Relaxed surfaces of Sc2SeBSi (P63/mmc)

Miller indices refer to the conventional cell with roughly a = 3.5 Å, c = 14.5 Å. A slab's termination, or an adsorbate's site, needn't be the most stable one. Unless it was free, the lattice is the bulk crystal's, which may come from another functional.

A (0001) slab (4 B, 8 Sc, 4 Se and 4 Si atoms), relaxed in r2SCAN:
20
Lattice="3.5481 0 0 0 6.1455 0 0 0 29.3949" pbc="T T F"
Se 0 0.033 7.493
Sc 1.774 5.264 9.23
Sc 0 1.878 9.314
B 1.774 3.073 10.85
Si 0 4.091 11.061
B 0 6.143 11.06
Si 1.774 1.029 11.157
Sc 0 2.048 12.893
Sc 1.774 5.12 12.888
Se 1.774 3.078 14.684
Se 0 6.141 14.711
Sc 1.774 1.025 16.502
Sc 0 4.098 16.507
Si 0 2.044 18.238
B 1.774 3.075 18.335
Si 1.774 5.127 18.334
B 0 0 18.545
Sc 1.774 1.195 20.081
Sc 0 3.954 20.165
Se 1.774 3.039 21.902

A (0001) slab (2 B, 4 Sc, 2 Se and 2 Si atoms), relaxed in r2SCAN with the first 5 atoms held:
10
Lattice="3.5481 0 0 -1.774 3.0727 0 0 0 27.5794" pbc="T T F"
Sc 1.774 1.024 11.066
Se 0 0 12.882
Sc 0 2.048 14.697
B 0 0 16.506
Si 1.774 1.024 16.506
Sc 1.774 1.024 7.527
B 0 0 9.156
Si 0 2.048 9.3
Sc 0 2.048 18.587
Se 0 0 20.113

A (10-12) slab (8 B, 16 Sc, 8 Se and 8 Si atoms), relaxed in r2SCAN:
40
Lattice="3.5481 0 0 0 15.7439 0 0 0 26.6903" pbc="T T F"
Sc 0 10.699 7.739
B 1.774 9.019 7.968
Si 0 8.252 8.578
Se 0 4.252 8.805
Se 1.774 12.344 8.837
Sc 1.774 6.29 9.038
Si 0 0.25 9.533
Sc 1.774 2.302 9.47
Sc 1.774 9.601 10.379
B 0 7.606 10.57
Sc 0 13.463 10.633
B 1.774 15.61 10.562
Si 1.774 7.195 11.53
Sc 0 5.153 11.647
Se 1.774 3.094 11.926
Se 0 10.989 11.88
Sc 0 0.997 12.221
Si 1.774 14.674 12.36
Sc 0 8.483 13.155
B 0 14.338 13.291
B 1.774 6.355 13.399
Sc 1.774 12.21 13.535
Si 0 6.019 14.331
Sc 1.774 3.952 14.469
Se 0 1.855 14.765
Se 1.774 9.704 14.81
Sc 1.774 15.54 15.043
Si 0 13.498 15.16
B 0 5.083 16.128
Sc 1.774 7.23 16.057
B 1.774 13.087 16.12
Sc 0 11.092 16.311
Sc 0 2.647 17.22
Si 1.774 4.7 17.157
Sc 0 14.404 17.652
Se 1.774 0.697 17.886
Se 0 8.349 17.853
Si 1.774 12.442 18.112
B 0 11.674 18.723
Sc 1.774 9.994 18.952

A (10-14) slab (10 B, 20 Sc, 10 Se and 10 Si atoms), relaxed in r2SCAN:
50
Lattice="3.5481 0 0 0 19.0045 0 0 0 25.8368" pbc="T T F"
Si 0 1.462 7.466
Sc 1.774 3.501 7.942
Se 0 5.611 7.914
Se 0 15.107 8.055
Sc 0 17.743 8.066
B 1.774 0.664 8.226
B 1.774 10.573 8.521
Sc 1.774 7.574 8.674
Sc 0 12.372 8.691
Si 0 9.654 8.832
Si 1.774 18.493 9.925
Sc 1.774 15.742 10.129
Sc 0 1.484 10.249
Se 1.774 3.572 10.521
B 0 8.356 10.53
Se 1.774 13.069 10.592
B 0 17.758 10.594
Sc 0 5.635 10.879
Sc 1.774 10.295 11.003
Si 1.774 7.643 11.325
Si 0 16.451 12.173
Sc 0 13.779 12.54
Sc 1.774 18.478 12.622
Se 0 1.553 12.918
B 1.774 6.306 12.881
Se 0 11.055 12.918
B 1.774 15.805 12.956
Sc 1.774 3.633 13.215
Sc 0 8.332 13.297
Si 0 5.66 13.664
Si 1.774 14.468 14.512
Sc 1.774 11.816 14.833
Sc 0 16.476 14.958
B 0 4.353 15.243
Se 1.774 9.042 15.244
B 0 13.755 15.307
Se 1.774 18.539 15.316
Sc 0 1.622 15.588
Sc 1.774 6.369 15.708
Si 1.774 3.618 15.912
Si 0 12.457 17.005
Sc 0 9.739 17.146
Sc 1.774 14.537 17.163
B 1.774 11.538 17.316
B 1.774 2.442 17.61
Sc 0 4.368 17.771
Se 0 7.004 17.782
Se 0 16.5 17.922
Sc 1.774 18.61 17.895
Si 0 1.645 18.371

A (10-13) slab (16 B, 32 Sc, 16 Se and 16 Si atoms), relaxed in r2SCAN:
80
Lattice="7.0962 0 0 1.774 17.1778 0 0 0 25.2713" pbc="T T F"
Se 1.774 17.124 7.334
Sc 5.322 14.334 8.317
Sc 1.774 14.585 8.297
Se 1.773 7.805 8.429
Se 5.322 7.809 8.43
B 3.555 12.705 8.38
B 7.089 12.705 8.38
Si 1.771 3.71 8.526
Si 5.325 3.71 8.53
Sc 3.548 5.762 8.764
Sc 7.095 5.756 8.773
Si 5.322 11.82 8.841
Si 1.774 11.887 8.849
Sc 3.536 9.809 8.968
Sc 7.108 9.808 8.97
Sc 1.602 1.057 9.26
Sc 5.494 1.055 9.261
B 3.548 3.072 9.39
B 7.096 3.128 9.481
Se 3.598 15.6 9.976
Se 7.046 15.6 9.977
B 1.773 10.837 10.685
B 5.323 10.836 10.702
Sc 3.561 12.825 10.879
Sc 7.083 12.824 10.879
Si 3.548 1.969 11.095
Si 7.096 1.997 11.189
Sc 1.764 4.022 11.304
Sc 5.332 4.022 11.304
Se 3.546 6.123 11.314
Se 7.098 6.139 11.321
Sc 5.32 8.213 11.343
Sc 1.776 8.222 11.37
Si 3.547 10.255 11.58
Si 7.097 10.255 11.581
Sc 1.774 16.534 11.841
Sc 5.322 16.526 11.87
B 1.791 1.456 11.971
B 5.305 1.454 11.968
Se 1.774 13.89 12.616
Se 5.322 13.87 12.656
B 3.531 9.126 13.301
B 7.113 9.128 13.304
Sc 1.774 11.234 13.401
Sc 5.322 11.226 13.431
Si 1.775 0.327 13.691
Si 5.321 0.327 13.69
Sc 3.546 2.361 13.901
Sc 7.098 2.369 13.929
Se 5.32 4.443 13.95
Se 1.776 4.459 13.957
Sc 3.558 6.56 13.967
Sc 7.087 6.56 13.967
Si 5.322 8.585 14.083
Si 1.774 8.613 14.176
Sc 3.535 14.935 14.392
Sc 7.109 14.936 14.392
B 1.773 16.924 14.57
B 5.323 16.923 14.586
Se 3.498 12.16 15.295
Se 7.146 12.16 15.294
B 5.322 7.454 15.79
B 1.774 7.51 15.881
Sc 3.72 9.525 16.011
Sc 6.924 9.527 16.011
Sc 1.786 0.773 16.304
Sc 5.31 0.774 16.301
Si 1.774 15.94 16.43
Si 5.322 15.873 16.422
Sc 1.774 4.82 16.507
Sc 5.323 4.826 16.498
Si 3.551 6.872 16.745
Si 7.094 6.872 16.741
Se 3.549 2.777 16.842
Se 7.096 2.773 16.841
B 3.541 15.055 16.891
B 7.103 15.055 16.891
Sc 5.322 13.175 16.974
Sc 1.774 13.426 16.954
Se 5.323 10.636 17.937

A (11-20) slab (12 B, 24 Sc, 12 Se and 12 Si atoms), relaxed in r2SCAN:
60
Lattice="6.1455 0 0 0 14.4949 0 0 0 23.7702" pbc="T T F"
Se 0 0 7.141
Se 0 7.247 7.141
Si 4.071 3.624 7.332
Si 2.074 10.871 7.332
Sc 1.83 1.936 7.51
Sc 1.83 5.312 7.51
Sc 4.315 9.183 7.51
Sc 4.315 12.559 7.51
B 6.115 3.624 7.67
B 0.03 10.871 7.67
Se 3.073 0 9.037
Se 3.073 7.247 9.037
Sc 5.126 1.767 9.082
Sc 5.126 5.481 9.082
Sc 1.019 9.014 9.082
Sc 1.019 12.728 9.082
B 3.051 3.624 9.196
B 3.095 10.871 9.196
Si 0.99 3.624 9.351
Si 5.155 10.871 9.351
Si 4.103 3.624 10.947
Si 2.043 10.871 10.947
Se 0 0 10.957
Sc 2.074 1.778 11.004
Sc 2.074 5.469 11.004
Se 0 7.247 10.957
Sc 4.071 9.025 11.004
Sc 4.071 12.717 11.004
B 6.142 3.624 11.093
B 0.003 10.871 11.093
B 3.069 3.624 12.677
B 3.076 10.871 12.677
Se 3.073 0 12.813
Sc 5.147 1.778 12.766
Si 1.03 3.624 12.823
Sc 5.147 5.469 12.766
Se 3.073 7.247 12.813
Sc 0.998 9.025 12.766
Si 5.115 10.871 12.823
Sc 0.998 12.717 12.766
Si 4.063 3.624 14.419
Si 2.083 10.871 14.419
B 6.124 3.624 14.575
B 0.022 10.871 14.575
Se 0 0 14.733
Sc 2.053 1.767 14.688
Sc 2.053 5.481 14.688
Se 0 7.247 14.733
Sc 4.092 9.014 14.688
Sc 4.092 12.728 14.688
B 3.043 3.624 16.1
B 3.103 10.871 16.1
Sc 4.903 1.936 16.261
Sc 4.903 5.312 16.261
Sc 1.243 9.183 16.261
Sc 1.243 12.559 16.261
Si 0.998 3.624 16.438
Si 5.147 10.871 16.438
Se 3.073 0 16.629
Se 3.073 7.247 16.629

A (10-11) slab (8 B, 16 Sc, 8 Se and 8 Si atoms), relaxed in r2SCAN with the first 19 atoms held:
40
Lattice="3.5481 0 0 1.774 14.817 0 0 0 29.0537" pbc="T T F"
Se 3.548 12.905 11.834
Si 1.774 9.148 12.085
B 1.774 1.633 12.586
Sc 3.548 7.167 12.712
Sc 1.774 14.469 13.213
Se 1.774 5.178 13.337
Sc 3.548 10.704 13.462
Sc 3.548 3.19 13.963
B 1.774 8.723 14.089
Si 1.774 1.209 14.59
Se 1.774 12.268 14.84
Si 3.548 8.511 15.091
B 3.548 0.996 15.592
Sc 1.774 6.53 15.718
Sc 3.548 13.832 16.219
Se 3.548 4.541 16.343
Sc 1.774 10.067 16.468
Sc 1.774 2.553 16.969
B 3.548 8.086 17.095
Sc 3.548 12.011 7.831
B 1.774 10.423 8.295
Se 1.774 13.942 8.526
Si 3.548 9.662 8.979
Sc 1.774 7.793 9.83
Se 3.548 5.739 10.063
Sc 1.774 0.206 10.289
Sc 1.774 11.3 10.567
Sc 1.774 3.924 11.081
B 3.548 9.401 11.085
Si 3.548 1.882 11.507
Si 3.548 0.598 17.538
Se 3.548 11.581 18.019
Si 1.774 7.84 18.156
B 1.774 0.427 18.535
Sc 3.548 5.841 18.611
Sc 1.774 13.254 19.11
Se 1.774 4.025 19.634
Sc 3.548 1.988 19.843
Si 3.548 14.811 20.546
B 1.774 14.715 21.05

A (11-24) slab (14 B, 28 Sc, 14 Se and 14 Si atoms), relaxed in r2SCAN:
70
Lattice="6.1455 0 0 0 16.1387 0 0 0 26.0502" pbc="T T F"
Sc 2.144 1.833 7.66
Sc 4.001 9.902 7.66
Se 3.004 7.502 7.953
Se 3.141 15.571 7.953
Si 4.231 3.383 8.183
Si 1.915 11.452 8.183
B 0.1 3.072 8.346
B 6.046 11.142 8.346
Sc 2.04 4.959 8.989
Sc 4.105 13.028 8.989
Sc 5.129 0.929 9.116
Sc 1.016 8.999 9.116
Se 6.11 6.587 9.67
Se 0.035 14.656 9.67
B 3.149 2.518 9.844
B 2.997 10.588 9.844
Si 1.091 2.571 9.97
Si 5.055 10.64 9.97
Sc 2.111 0.083 10.568
Sc 5.174 4.178 10.624
Sc 4.035 8.152 10.568
Sc 0.971 12.247 10.624
Se 3.039 5.747 11.339
Se 3.106 13.816 11.339
B 0.04 1.684 11.469
Si 4.135 1.754 11.475
Si 2.011 9.823 11.475
B 6.106 9.753 11.469
Sc 0.96 7.37 12.152
Sc 5.186 15.44 12.152
Sc 2.097 3.363 12.325
Sc 4.049 11.433 12.325
Si 1.078 0.915 13.025
B 3.113 0.915 13.025
Se 0 4.949 13.025
B 3.033 8.984 13.025
Si 5.067 8.984 13.025
Se 0 13.019 13.025
Sc 4.049 6.535 13.725
Sc 2.097 14.604 13.725
Sc 5.186 2.528 13.898
Sc 0.96 10.597 13.898
B 0.04 0.145 14.581
Si 4.135 0.075 14.575
Si 2.011 8.144 14.575
B 6.106 8.215 14.581
Se 3.106 4.152 14.711
Se 3.039 12.221 14.711
Sc 0.971 5.72 15.426
Sc 5.174 13.79 15.426
Sc 2.111 1.746 15.482
Sc 4.035 9.815 15.482
Si 5.055 7.328 16.08
Si 1.091 15.397 16.08
B 2.997 7.38 16.206
B 3.149 15.449 16.206
Se 0.035 3.311 16.381
Se 6.11 11.381 16.381
Sc 5.129 0.9 16.934
Sc 1.016 8.969 16.934
Sc 4.105 4.939 17.061
Sc 2.04 13.009 17.061
B 6.046 6.826 17.704
B 0.1 14.895 17.704
Si 1.915 6.516 17.867
Si 4.231 14.585 17.867
Se 3.141 2.397 18.098
Se 3.004 10.466 18.098
Sc 4.001 8.065 18.39
Sc 2.144 16.135 18.39

A (20-23) slab (16 B, 32 Sc, 16 Se and 16 Si atoms), relaxed in r2SCAN with the first 40 atoms held:
80
Lattice="3.5481 0 0 1.774 30.4202 0 0 0 29.2373" pbc="T T F"
Si 1.774 8.187 11.782
Sc 3.548 25.276 11.842
Se 3.548 11.951 11.904
Si 1.774 15.715 12.027
Sc 1.774 29.047 11.967
Sc 3.548 6.154 12.211
B 1.774 23.242 12.271
Se 1.774 4.113 12.637
B 3.548 15.405 13.003
Sc 3.548 2.073 13.062
Si 3.548 22.932 13.247
Sc 3.548 9.6 13.307
Sc 1.774 13.371 13.431
Se 1.774 26.696 13.369
Si 1.774 0.039 13.491
B 1.774 7.567 13.735
Sc 1.774 20.898 13.675
Se 3.548 18.858 14.101
Sc 1.774 16.817 14.527
B 1.774 30.149 14.467
Si 3.548 7.256 14.711
Se 1.774 11.02 14.833
Sc 1.774 24.345 14.771
Sc 3.548 28.115 14.895
Si 3.548 14.784 14.955
Sc 1.774 5.223 15.139
B 3.548 22.311 15.199
Se 3.548 3.182 15.565
B 1.774 14.473 15.931
Sc 1.774 1.142 15.991
Sc 1.774 8.669 16.235
Si 1.774 22.001 16.175
Se 3.548 25.765 16.297
Sc 3.548 12.44 16.359
Si 1.774 29.528 16.419
Sc 3.548 19.967 16.603
B 3.548 6.636 16.663
Se 1.774 17.927 17.029
B 3.548 29.218 17.395
Sc 3.548 15.886 17.455
Sc 3.548 11.472 7.844
B 1.774 9.843 8.14
Si 3.548 9.014 8.741
Se 1.774 13.326 8.724
Sc 1.774 26.049 9.159
Se 3.548 5 9.437
Sc 1.774 7.066 9.404
B 3.548 24.394 9.531
Si 1.774 23.688 10.227
Se 3.548 27.744 10.227
Sc 1.774 3.083 10.257
Si 3.548 1.027 10.511
Sc 1.774 10.478 10.489
Sc 3.548 14.219 10.59
B 3.548 8.54 10.812
Se 1.774 19.695 10.896
Sc 3.548 21.758 10.879
B 1.774 0.758 11.586
Sc 3.548 17.796 11.742
Si 1.774 6.281 17.695
Si 1.774 13.884 17.828
Sc 3.548 23.411 17.768
Sc 1.774 27.227 17.759
Sc 3.548 4.231 17.95
Se 3.548 10.021 17.926
B 1.774 21.279 18.082
Sc 3.548 0.276 18.783
Se 1.774 2.331 18.77
B 3.548 13.613 18.802
Sc 1.774 11.576 19.177
Si 3.548 21.014 19.159
Sc 1.774 18.977 19.411
Si 3.548 28.769 19.433
Se 1.774 24.701 19.458
B 1.774 28.055 20.11
Sc 1.774 15.031 20.261
Se 3.548 17.078 20.26
Sc 3.548 26.403 20.481
Si 3.548 12.981 20.761
B 1.774 12.833 21.254

A (11-28) slab (18 B, 36 Sc, 18 Se and 18 Si atoms), relaxed in r2SCAN:
90
Lattice="6.1455 0 0 0 20.2861 0 0 0 25.0459" pbc="T T F"
Se 2.997 6.579 7.207
Se 3.149 16.722 7.207
Si 1.104 1.426 7.471
Si 5.041 11.569 7.471
Sc 4.007 9.016 7.635
Sc 2.139 19.159 7.635
Sc 2.122 3.934 7.669
Sc 4.024 14.077 7.669
B 3.077 1.569 7.797
B 3.069 11.712 7.797
Se 6.095 5.193 8.506
Se 0.051 15.336 8.506
Si 4.187 0.136 8.646
Si 1.958 10.279 8.646
B 0.093 0.105 8.712
B 6.052 10.248 8.712
Sc 5.141 2.655 8.762
Sc 1.036 7.684 8.781
Sc 1.004 12.798 8.762
Sc 5.109 17.827 8.781
Sc 4.074 6.502 9.912
Sc 2.071 16.645 9.912
Se 3.072 3.976 10.027
Si 5.099 9.002 10.028
B 3.034 9.053 9.988
Se 3.073 14.119 10.027
Si 1.046 19.145 10.028
B 3.112 19.196 9.988
Sc 2.059 1.332 10.095
Sc 4.087 11.475 10.095
Se 6.128 2.699 11.238
Sc 0.993 5.261 11.213
B 6.142 7.742 11.249
Se 0.017 12.842 11.238
Sc 5.153 15.404 11.213
B 0.004 17.885 11.249
Sc 5.156 0.127 11.289
Si 2.042 7.768 11.273
Sc 0.99 10.27 11.289
Si 4.104 17.911 11.273
Se 3.073 1.455 12.523
Sc 4.094 4.012 12.503
B 3.065 6.527 12.523
Si 5.098 6.527 12.523
Sc 4.094 9.041 12.543
Se 3.073 11.598 12.523
Sc 2.052 14.155 12.503
Si 1.047 16.67 12.523
B 3.08 16.67 12.523
Sc 2.052 19.184 12.543
Se 0.017 0.211 13.808
Sc 0.99 2.783 13.757
Si 2.042 5.285 13.773
B 6.142 5.312 13.797
Sc 0.993 7.792 13.833
Se 6.128 10.354 13.808
Sc 5.156 12.926 13.757
Si 4.104 15.428 13.773
B 0.004 15.455 13.797
Sc 5.153 17.935 13.833
Sc 4.087 1.578 14.951
Si 5.099 4.051 15.018
Se 3.072 9.077 15.019
Sc 2.059 11.721 14.951
Si 1.046 14.194 15.018
Se 3.073 19.22 15.019
B 3.034 4.001 15.058
Sc 4.074 6.551 15.134
B 3.112 14.144 15.058
Sc 2.071 16.694 15.134
Sc 1.004 0.255 16.284
B 6.052 2.805 16.334
Sc 1.036 5.369 16.265
Sc 5.141 10.398 16.284
B 0.093 12.948 16.334
Sc 5.109 15.513 16.265
Si 1.958 2.774 16.4
Si 4.187 12.917 16.4
Se 6.095 7.86 16.54
Se 0.051 18.003 16.54
B 3.069 1.341 17.249
B 3.077 11.484 17.249
Sc 4.007 4.037 17.411
Sc 2.122 9.119 17.377
Sc 2.139 14.18 17.411
Sc 4.024 19.262 17.377
Si 5.041 1.484 17.575
Si 1.104 11.627 17.575
Se 2.997 6.474 17.839
Se 3.149 16.617 17.839

A (11-22) slab (12 B, 24 Sc, 12 Se and 12 Si atoms), relaxed in r2SCAN:
60
Lattice="6.1455 0 0 0 14.9229 0 0 0 26.0988" pbc="T T F"
Sc 2.069 1.939 7.648
Si 4.146 3.597 7.801
B 0.026 3.33 8.055
Sc 1.867 5.178 8.361
Se 3.117 14.594 8.427
Se 6.13 7.124 8.452
Sc 5.069 1.389 9.223
Sc 4.278 8.973 9.223
Si 2.001 10.627 9.495
B 3.074 3.132 9.603
Si 1.012 3.138 9.752
B 6.11 10.573 9.791
Sc 5.142 4.955 9.934
Sc 4.15 12.364 9.973
Se 3.066 6.709 10.275
Se 0.034 14.12 10.304
Sc 2.094 0.886 10.843
Sc 0.97 8.416 10.772
Si 4.097 2.739 11.336
B 3.028 10.171 11.295
B 6.141 2.659 11.417
Si 5.082 10.182 11.416
Sc 0.991 11.95 11.733
Sc 2.075 4.517 11.786
Se 3.097 13.641 12.135
Se 6.129 6.215 12.151
Sc 5.175 0.473 12.534
Sc 4.051 7.936 12.587
B 3.093 2.254 13.018
Si 2.018 9.722 13.01
Si 1.055 2.248 13.089
B 6.125 9.716 13.081
Sc 5.168 4.035 13.512
Sc 4.044 11.497 13.565
Se 3.089 5.755 13.948
Se 6.121 13.252 13.964
Sc 0.998 7.453 14.313
Sc 2.082 0.021 14.366
Si 4.136 1.788 14.683
B 3.077 9.311 14.682
B 0.045 1.799 14.804
Si 5.122 9.231 14.762
Sc 2.103 3.555 15.327
Sc 0.979 11.084 15.256
Se 0.006 5.261 15.824
Se 3.039 12.773 15.795
Sc 5.068 14.529 16.126
Sc 4.076 7.015 16.165
B 3.108 1.398 16.308
Si 2.061 8.832 16.347
B 6.144 8.839 16.496
Si 1.071 1.344 16.604
Sc 4.94 2.997 16.876
Sc 4.149 10.582 16.876
Se 3.088 4.846 17.647
Sc 1.205 6.792 17.737
Se 6.102 12.299 17.672
B 3.046 8.64 18.044
Si 5.072 8.373 18.298
Sc 1.003 10.031 18.451

A (11-23) slab (14 B, 28 Sc, 14 Se and 14 Si atoms), relaxed in r2SCAN with the first 27 atoms held:
70
Lattice="6.1455 0 0 3.0727 15.4411 0 0 0 26.9711" pbc="T T F"
Si 4.097 2.179 11.404
B 6.145 2.179 11.404
Sc 7.17 7.896 11.613
Se 6.145 13.607 11.82
Sc 2.048 3.876 12.027
B 3.073 9.594 12.237
Si 5.121 9.594 12.237
Sc 8.194 15.311 12.446
Se 6.145 5.58 12.653
Sc 7.17 11.291 12.86
Si 1.024 1.567 13.069
B 3.073 1.567 13.069
Sc 4.097 7.285 13.279
Se 3.073 12.995 13.486
Sc 5.121 3.265 13.692
Si 2.048 8.982 13.902
B 6.145 8.982 13.902
Sc 5.121 14.7 14.111
Se 3.073 4.969 14.318
Sc 4.097 10.68 14.525
Si 4.097 0.956 14.735
B 6.145 0.956 14.735
Sc 7.17 6.673 14.944
Se 6.145 12.384 15.151
Sc 2.048 2.653 15.358
B 3.073 8.371 15.567
Si 5.121 8.371 15.567
Se 2.965 7.499 7.45
Sc 2.116 1.906 7.591
Si 4.196 3.492 7.973
B 6.201 3.182 8.148
Se 6.172 14.986 8.192
Sc 7.315 9.172 8.339
Sc 2.05 5.274 8.633
Si 5.09 10.874 8.805
B 3.062 10.813 9.076
Sc 5.094 1.136 9.166
Se 6.133 6.89 9.22
Sc 7.218 12.561 9.473
B 3.114 2.812 9.724
Si 1.056 2.883 9.802
Sc 4.057 8.502 9.792
Se 3.078 14.282 10.036
Sc 5.144 4.529 10.339
Si 2.035 10.219 10.617
B 6.127 10.235 10.567
Sc 2.074 0.451 10.72
Se 3.074 6.199 10.943
Sc 4.076 11.953 11.148
Sc 8.217 14.057 15.792
Se 6.133 4.329 16.173
Sc 7.145 10.13 16.247
Si 1.045 0.262 16.328
B 3.103 0.321 16.424
Sc 4.041 6.054 16.683
Se 3.063 11.753 16.936
Sc 5.074 1.953 16.984
Si 2.033 7.79 17.149
B 6.12 7.771 17.263
Sc 5.13 13.398 17.446
Sc 4.126 9.459 17.807
Se 2.992 3.602 18.044
B 3.114 15.393 17.99
Si 7.256 15.068 18.165
Sc 7.264 5.644 18.268
Sc 2.078 1.165 18.554
B 3.012 7.391 18.802
Se 6.099 11.086 18.784
Si 5.032 7.109 18.994
Sc 7.119 8.749 19.34

A (21-30) slab (18 B, 36 Sc, 18 Se and 18 Si atoms), relaxed in r2SCAN:
90
Lattice="9.3873 0 0 0 14.4949 0 0 0 26.5138" pbc="T T F"
Si 2.226 10.871 7.767
B 0.303 10.871 7.951
Se 6.082 0.199 8.335
Se 6.082 7.048 8.335
Sc 4.282 9.121 8.37
Sc 4.282 12.622 8.37
B 6.02 10.871 8.815
Si 8.024 10.871 8.893
Sc 8.004 1.862 9.177
Sc 8.004 5.386 9.177
Si 0.709 3.624 9.27
Sc 0.78 9.119 9.423
Sc 0.78 12.624 9.423
Se 2.684 7.268 9.52
Se 2.684 14.474 9.52
B 2.772 10.871 9.815
B 2.655 3.624 9.951
Sc 4.609 1.789 10.107
Sc 4.609 5.458 10.107
Si 4.748 10.871 10.299
Si 6.65 3.624 10.547
Sc 6.708 9.013 10.473
Sc 6.708 12.729 10.473
Se 8.755 0.003 10.833
Se 8.755 7.244 10.833
B 8.73 3.624 10.924
B 8.705 10.871 10.87
Sc 1.392 1.826 11.249
Sc 1.392 5.421 11.249
Si 1.366 10.871 11.327
Sc 3.352 9.018 11.672
Sc 3.352 12.725 11.672
Si 3.364 3.624 11.762
Se 5.359 0.03 12.06
Se 5.359 7.218 12.06
B 5.356 3.624 12.156
B 5.369 10.871 12.197
Si 7.384 10.871 12.44
Sc 7.367 1.826 12.49
Sc 7.367 5.422 12.49
Si 0.025 3.624 12.85
Sc 9.371 9.049 12.839
Sc 9.371 12.693 12.839
B 2.005 10.871 13.233
Se 2.012 0 13.257
B 2.018 3.624 13.281
Se 2.012 7.247 13.257
Sc 4.04 1.802 13.675
Sc 4.04 5.446 13.675
Si 3.998 10.871 13.664
Sc 6.043 9.073 14.023
Sc 6.043 12.669 14.023
Si 6.027 3.624 14.073
B 8.042 3.624 14.317
B 8.055 10.871 14.358
Se 8.051 7.277 14.454
Se 8.051 14.465 14.454
Sc 0.671 1.77 14.841
Sc 0.671 5.477 14.841
Si 0.659 10.871 14.751
Si 2.657 3.624 15.186
Sc 2.631 9.074 15.265
Sc 2.631 12.668 15.265
B 4.705 3.624 15.644
B 4.681 10.871 15.59
Se 4.655 7.251 15.681
Se 4.655 14.492 15.681
Sc 6.702 1.766 16.041
Sc 6.702 5.482 16.041
Si 6.76 10.871 15.967
Si 8.663 3.624 16.214
Sc 8.802 9.037 16.407
Sc 8.802 12.706 16.407
B 1.368 10.871 16.563
B 1.251 3.624 16.699
Se 1.34 0.021 16.993
Se 1.34 7.227 16.993
Sc 3.243 1.871 17.091
Sc 3.243 5.376 17.091
Si 3.314 10.871 17.244
Sc 5.407 9.109 17.337
Sc 5.407 12.633 17.337
Si 5.387 3.624 17.62
B 7.391 3.624 17.699
Sc 9.128 1.873 18.144
Sc 9.128 5.374 18.144
Se 7.329 7.447 18.179
Se 7.329 14.296 18.179
B 3.72 3.624 18.563
Si 1.798 3.624 18.747

A (11-21) slab (12 B, 24 Sc, 12 Se and 12 Si atoms), relaxed in r2SCAN with the first 22 atoms held:
60
Lattice="6.1455 0 0 3.0727 14.6031 0 0 0 25.2448" pbc="T T F"
Se 3.073 6.547 10.751
Sc 7.17 8.349 10.972
B 3.073 10.144 11.191
Si 5.121 10.144 11.191
Sc 7.17 11.939 11.411
Se 3.073 13.741 11.632
Sc 2.048 0.94 11.852
Si 4.097 2.735 12.072
B 6.145 2.735 12.072
Sc 2.048 4.53 12.292
Se 6.145 6.332 12.512
Sc 4.097 8.134 12.733
B 6.145 9.929 12.952
Si 8.194 9.929 12.952
Sc 4.097 11.723 13.172
Se 6.145 13.526 13.393
Sc 5.121 0.725 13.613
Si 1.024 2.519 13.833
B 3.073 2.519 13.833
Sc 5.121 4.314 14.052
Se 3.073 6.116 14.273
Sc 7.17 7.918 14.494
Sc 7.173 9.032 7.548
Si 5.074 10.629 7.567
B 3.057 10.38 7.817
Se 3.07 14.183 7.822
Sc 7.328 12.287 7.96
Sc 1.841 1.475 8.39
Si 4.097 3.194 8.448
Se 6.205 6.817 8.61
B 6.135 3.153 8.742
Sc 1.917 4.818 8.866
Sc 4.153 8.626 9.248
B 6.143 10.371 9.411
Si 8.201 10.396 9.514
Sc 4.069 12.196 9.571
Se 6.129 13.988 9.7
Sc 5.139 1.13 9.974
B 3.068 2.948 10.296
Si 1.014 2.924 10.39
Sc 5.145 4.756 10.465
B 3.057 9.694 14.724
Si 5.112 9.664 14.668
Sc 7.143 11.51 15.031
Se 3.066 13.264 15.346
Sc 2.051 0.437 15.488
Si 4.078 2.325 15.529
B 6.132 2.279 15.592
Sc 2.074 4.169 15.958
Se 6.161 5.843 16.12
Sc 4.143 7.574 16.335
B 6.16 9.485 16.302
Si 2.035 9.476 16.582
Sc 4.292 11.134 16.677
Sc 4.907 0.406 17.119
B 3.048 2.098 17.169
Se 6.136 13.04 17.191
Si 1.013 2.073 17.458
Sc 4.954 3.868 17.503
Se 3.175 5.695 17.991
